Relaxed surfaces of ZrHf2N4 (Cmcm)

Miller indices refer to the conventional cell with roughly a = 3.2 Å, b = 9.9 Å, c = 10.6 Å. A slab's termination, or an adsorbate's site, needn't be the most stable one. Unless it was free, the lattice is the bulk crystal's, which may come from another functional.

A (130) slab (20 Hf, 40 N and 10 Zr atoms), relaxed in r2SCAN:
70
Lattice="6.9664 0 0 0 10.4246 0 0 0 26.1657" pbc="T T F"
N 0.183 2.606 7.464
Zr 5.095 2.606 7.981
N 3.086 1.252 8.198
N 3.086 3.961 8.198
Hf 0.973 0.825 8.257
Hf 0.973 4.387 8.257
N 5.821 0.258 8.514
N 5.821 4.954 8.514
Hf 3.896 5.822 8.745
Hf 3.896 9.815 8.745
N 1.669 6.381 8.935
N 1.669 9.256 8.935
N 4.82 7.818 9.175
Zr 0.041 7.818 9.32
Zr 2.877 2.606 9.95
N 5.073 2.606 9.998
N 1.029 1.27 10.329
N 1.029 3.943 10.329
Hf 5.927 0.751 10.559
Hf 5.927 4.461 10.559
N 3.899 5.345 10.764
N 3.899 10.291 10.764
Hf 1.814 5.95 11.009
Hf 1.814 9.687 11.009
N 6.682 6.501 11.199
N 6.682 9.135 11.199
Zr 4.726 7.818 11.42
N 2.603 7.818 11.689
N 3 2.606 12.139
Zr 0.864 2.606 12.352
N 5.939 1.248 12.686
N 5.939 3.964 12.686
Hf 3.842 0.788 12.859
Hf 3.842 4.424 12.859
N 1.777 0 13.083
N 1.777 5.212 13.083
Hf 6.679 6 13.307
Hf 6.679 9.637 13.307
N 4.582 6.46 13.48
N 4.582 9.176 13.48
Zr 2.691 7.818 13.814
N 0.554 7.818 14.027
N 0.951 2.606 14.476
Zr 5.795 2.606 14.745
N 3.839 1.289 14.966
N 3.839 3.923 14.966
Hf 1.741 0.737 15.156
Hf 1.741 4.475 15.156
N 6.622 0.133 15.402
N 6.622 5.079 15.402
Hf 4.594 5.963 15.607
Hf 4.594 9.674 15.607
N 2.526 6.482 15.836
N 2.526 9.155 15.836
Zr 0.678 7.818 16.216
N 5.448 7.818 16.168
Zr 3.514 2.606 16.846
N 5.701 2.606 16.99
N 1.886 1.168 17.23
N 1.886 4.044 17.23
Hf 6.625 0.61 17.421
Hf 6.625 4.602 17.421
N 4.7 5.47 17.652
N 4.7 10.167 17.652
Hf 2.582 6.037 17.908
Hf 2.582 9.6 17.908
N 0.468 6.464 17.968
N 0.468 9.173 17.968
Zr 5.426 7.818 18.185
N 3.371 7.818 18.702
